Relaxed structures: P-43m Cu3TaS4(100) on F-43m GaAs(100)

2 cells of Cu3TaS4(100) on 4 of GaAs(100), with [01-1] along [01-1]; the film is strained by +3.7% and +3.7% in the plane and −1.2% along its normal. The learned potential PET-MAD placed the film on the substrate, for up to three pairs of terminations. DFT then relaxed up to 6 Å on each side of the interface, with the rest of the substrate held and the rest of the film rigid, and the same atoms of each slab alone.

The interface (32 As, 24 Cu, 32 Ga, 32 S and 8 Ta atoms), relaxed in r2SCAN+rVV10:
128
Lattice="0 7.9899 0 -7.9899 0 0 0 0 56" pbc="T T F"
Ga 0.001 -0.001 6.824
Ga -3.994 3.994 6.824
As -3.998 1.708 6.918
As -0.006 2.286 6.919
As -0.003 5.703 6.918
As -4.001 6.281 6.919
Ga -5.996 1.995 8.426
Ga -2.002 1.996 8.425
Ga -5.997 5.991 8.425
Ga -2.001 5.99 8.426
As -5.991 3.991 9.873
As -2 3.992 9.874
As -5.995 7.987 9.874
As -1.996 7.986 9.873
Ga -3.995 0 11.281
Ga 0 0 11.281
Ga -3.995 3.995 11.281
Ga 0 3.995 11.281
As -3.995 1.998 12.694
As 0 1.998 12.694
As -3.995 5.992 12.694
As 0 5.992 12.694
Ga -5.992 1.998 14.106
Ga -1.998 1.998 14.106
Ga -5.992 5.992 14.106
Ga -1.998 5.992 14.106
As -5.992 0 15.519
As -1.998 0 15.519
As -5.992 3.995 15.519
As -1.998 3.995 15.519
Ga -3.995 0 16.931
Ga 0 0 16.931
Ga -3.995 3.995 16.931
Ga 0 3.995 16.931
As -3.995 1.998 18.343
As 0 1.998 18.343
As -3.995 5.992 18.343
As 0 5.992 18.343
Ga -5.992 1.998 19.756
Ga -1.998 1.998 19.756
Ga -5.992 5.992 19.756
Ga -1.998 5.992 19.756
As -5.992 0 21.168
As -1.998 0 21.168
As -5.992 3.995 21.168
As -1.998 3.995 21.168
Ga -3.995 0 22.579
Ga 0 0.001 22.578
Ga -3.995 3.995 22.599
Ga 0 3.996 22.578
As -7.986 1.999 23.985
As -3.999 1.984 24.009
As -3.993 6.008 24.009
As -0.005 5.992 23.985
Ga -6.008 1.941 25.431
Ga -1.983 1.935 25.411
Ga -6.01 6.057 25.411
Ga -1.984 6.051 25.431
As -5.831 4.01 26.796
As -2.16 3.981 26.795
As -1.682 0.01 26.959
As -6.312 7.982 26.959
Ga -3.997 -0.001 27.326
Ga -0.001 3.996 27.732
Cu -3.995 4 28.232
S -3.964 1.995 29.512
S -0.021 2.068 29.483
S -7.982 5.925 29.483
S -4.042 6.002 29.513
Ta -5.992 2.019 30.613
Ta -2.012 5.975 30.612
Cu -0.006 0.001 30.697
Cu -4.001 0.004 30.812
Cu -4.003 3.998 30.837
Cu -0.008 3.997 30.81
S -6.031 0.131 31.956
S -5.993 3.865 32.022
S -2.012 4.13 32.022
S -1.972 7.864 31.955
Cu -6.008 1.981 33.344
Cu -1.998 6.015 33.344
S -7.907 2.01 34.748
S -4.09 1.991 34.746
S -3.912 6.005 34.748
S -0.095 5.986 34.746
Cu -0.002 0.001 36.039
Ta -5.997 2.001 36.047
Cu -3.997 3.996 36.039
Ta -2.002 5.996 36.047
Cu -3.999 0.004 36.058
Cu -0.004 3.999 36.058
S -5.988 3.908 37.35
S -1.993 7.903 37.35
S -6.004 0.094 37.352
S -2.009 4.089 37.352
Cu -5.999 2.002 38.739
Cu -2.004 5.997 38.739
S -7.907 2.01 40.132
S -4.09 1.991 40.13
S -3.912 6.005 40.132
S -0.095 5.986 40.13
Cu -3.999 0.004 41.441
Cu -0.002 0.001 41.422
Ta -5.997 2.001 41.431
Cu -3.997 3.996 41.422
Cu -0.004 3.999 41.441
Ta -2.002 5.996 41.431
S -6.004 0.094 42.735
S -5.988 3.908 42.733
S -2.009 4.089 42.735
S -1.993 7.903 42.733
Cu -5.996 2.002 44.083
Cu -2 5.997 44.164
S -7.895 2.005 45.455
S -4.093 2 45.452
S -3.871 5.996 45.571
S -0.125 5.995 45.571
Ta -5.992 2 46.746
Cu -3.936 0.065 46.773
Cu -0.062 0.067 46.767
Cu -3.93 3.935 46.77
Cu -0.058 3.936 46.78
Ta -1.998 5.996 46.938
S -1.998 0.002 48.06
S -5.99 0.09 48.092
S -5.99 3.909 48.09
S -1.997 4 48.066
Cu -5.982 1.999 49.258

The strained slab of P-43m Cu3TaS4(100) alone (24 Cu, 32 S and 8 Ta atoms), relaxed in r2SCAN+rVV10:
64
Lattice="0 7.9899 0 -7.9899 0 0 0 0 33.6" pbc="T T F"
S -7.945 1.997 6.904
S -4.048 1.986 6.888
S -3.96 6 6.888
S -0.063 5.995 6.902
Ta -5.99 1.989 8.069
Cu -4.002 3.993 8.076
Cu -0.006 3.997 8.052
Ta -2.017 6.001 8.068
Cu -0.01 0.001 8.177
Cu -4.006 7.988 8.161
S -6 0.1 9.434
S -2.011 7.891 9.431
S -6.003 3.904 9.46
S -2.002 4.086 9.46
Cu -4.003 4.013 10.685
Cu -6.045 1.97 10.777
Cu -1.969 6.02 10.776
S -7.913 2.012 12.175
S -4.096 1.993 12.172
S -3.918 6.007 12.175
S -0.101 5.988 12.172
Cu -4.004 0.006 13.484
Cu -0.008 0.003 13.465
Ta -6.003 2.003 13.474
Cu -4.002 3.998 13.465
Cu -0.009 4.001 13.484
Ta -2.008 5.998 13.474
S -6.01 0.097 14.778
S -5.994 3.91 14.776
S -2.015 4.091 14.778
S -1.999 7.905 14.776
Cu -6.005 2.004 16.166
Cu -2.01 5.999 16.166
S -7.913 2.012 17.558
S -4.096 1.993 17.556
S -3.918 6.007 17.558
S -0.101 5.988 17.556
Cu -0.008 0.003 18.849
Cu -4.002 3.998 18.849
Cu -4.004 0.006 18.868
Ta -6.003 2.003 18.857
Cu -0.009 4.001 18.868
Ta -2.008 5.998 18.857
S -6.01 0.097 20.162
S -5.994 3.91 20.16
S -2.015 4.091 20.162
S -1.999 7.905 20.16
Cu -6.001 2.005 21.509
Cu -2.005 5.999 21.591
S -7.901 2.007 22.882
S -4.098 2.002 22.879
S -3.877 5.998 22.998
S -0.131 5.997 22.997
Cu -3.941 0.067 24.2
Cu -0.068 0.07 24.194
Ta -5.998 2.002 24.172
Cu -3.936 3.937 24.197
Cu -0.064 3.939 24.206
Ta -2.003 5.998 24.364
S -2.004 0.004 25.486
S -5.996 0.092 25.519
S -5.995 3.911 25.516
S -2.002 4.002 25.493
Cu -5.987 2.001 26.685

The interface (32 As, 24 Cu, 32 Ga, 32 S and 8 Ta atoms), relaxed in r2SCAN+rVV10:
128
Lattice="0 7.9899 0 -7.9899 0 0 0 0 60.48" pbc="T T F"
As -3.993 1.977 7.482
As -7.988 5.972 7.482
Ga -5.493 1.994 9.267
Ga -2.501 1.994 9.274
Ga -6.496 5.989 9.274
Ga -1.498 5.989 9.267
As -5.992 3.991 10.595
As -1.999 3.994 10.593
As -5.993 7.989 10.593
As -1.997 7.986 10.595
Ga 0 0.022 12.027
Ga -3.995 4.017 12.027
Ga -0.001 3.974 12.026
Ga -3.996 7.969 12.026
As -3.995 1.998 13.441
As 0 1.998 13.441
As -3.995 5.992 13.441
As 0 5.992 13.441
Ga -5.992 1.998 14.854
Ga -1.998 1.998 14.854
Ga -5.992 5.992 14.854
Ga -1.998 5.992 14.854
As -5.992 0 16.266
As -1.998 0 16.266
As -5.992 3.995 16.266
As -1.998 3.995 16.266
Ga -3.995 0 17.679
Ga 0 0 17.679
Ga -3.995 3.995 17.679
Ga 0 3.995 17.679
As -3.995 1.998 19.091
As 0 1.998 19.091
As -3.995 5.992 19.091
As 0 5.992 19.091
Ga -5.992 1.998 20.504
Ga -1.998 1.998 20.504
Ga -5.992 5.992 20.504
Ga -1.998 5.992 20.504
As -5.992 0 21.916
As -1.998 0 21.916
As -5.992 3.995 21.916
As -1.998 3.995 21.916
Ga -3.995 0 23.328
Ga 0 0 23.328
Ga -3.995 3.995 23.328
Ga 0 3.995 23.328
As -3.981 1.998 24.739
As -7.96 5.993 24.743
As -0.034 1.998 24.758
As -4.015 5.993 24.756
Ga -5.988 1.999 26.115
Ga -1.979 5.994 26.118
Ga -2.033 1.999 26.224
Ga -6.006 5.994 26.227
As -5.915 0.056 27.601
As -5.915 3.942 27.601
As -1.955 4.055 27.612
As -1.953 7.935 27.611
Ga -7.912 0.467 28.924
Ga -7.914 3.53 28.922
Ga -3.937 4.508 28.981
Ga -3.935 7.482 28.979
As -0.502 1.999 30.63
As -4.669 5.997 30.617
Cu -6.556 2.019 31.882
S -1.823 0.011 33.114
S -5.883 0.139 33.092
S -5.885 3.898 33.09
S -1.821 4.029 33.111
Ta -1.824 6.014 34.265
Cu -7.876 0.075 34.428
Cu -3.77 0.06 34.394
Ta -5.804 2.019 34.426
Cu -7.876 3.963 34.428
Cu -3.77 3.978 34.391
S -7.943 6.014 35.637
S -3.713 6.013 35.616
S -3.88 2.021 35.696
S -7.696 2.019 35.75
Cu -1.831 6.016 37.02
Cu -5.774 2.021 37.088
S -5.79 0.111 38.453
S -5.809 3.928 38.455
S -1.795 4.106 38.453
S -1.814 7.923 38.455
Cu -7.795 0.017 39.746
Cu -3.8 4.012 39.746
Cu -3.804 0.019 39.764
Ta -5.8 2.018 39.754
Cu -7.799 4.014 39.764
Ta -1.805 6.013 39.754
S -7.707 2.008 41.057
S -3.894 2.025 41.059
S -7.889 6.019 41.059
S -3.712 6.003 41.057
Cu -5.801 2.02 42.446
Cu -1.806 6.014 42.446
S -5.79 0.111 43.836
S -5.809 3.928 43.839
S -1.795 4.106 43.836
S -1.814 7.923 43.839
Cu -7.795 0.017 45.129
Cu -3.804 0.019 45.148
Ta -5.8 2.018 45.138
Cu -7.799 4.014 45.148
Cu -3.8 4.012 45.129
Ta -1.805 6.013 45.138
S -7.707 2.008 46.44
S -3.894 2.025 46.442
S -7.889 6.019 46.442
S -3.712 6.003 46.44
Cu -1.807 6.011 47.79
Cu -5.801 2.015 47.871
S -1.805 4.108 49.159
S -1.81 7.911 49.162
S -5.8 0.141 49.278
S -5.801 3.886 49.278
Cu -7.862 0.077 50.474
Cu -3.741 0.073 50.487
Cu -3.739 3.946 50.477
Cu -7.859 3.951 50.48
Ta -1.804 6.008 50.453
Ta -5.8 2.013 50.645
S -7.797 2.014 51.767
S -3.804 2.012 51.773
S -7.885 6.006 51.799
S -3.713 6.005 51.796
Cu -1.804 5.997 52.965
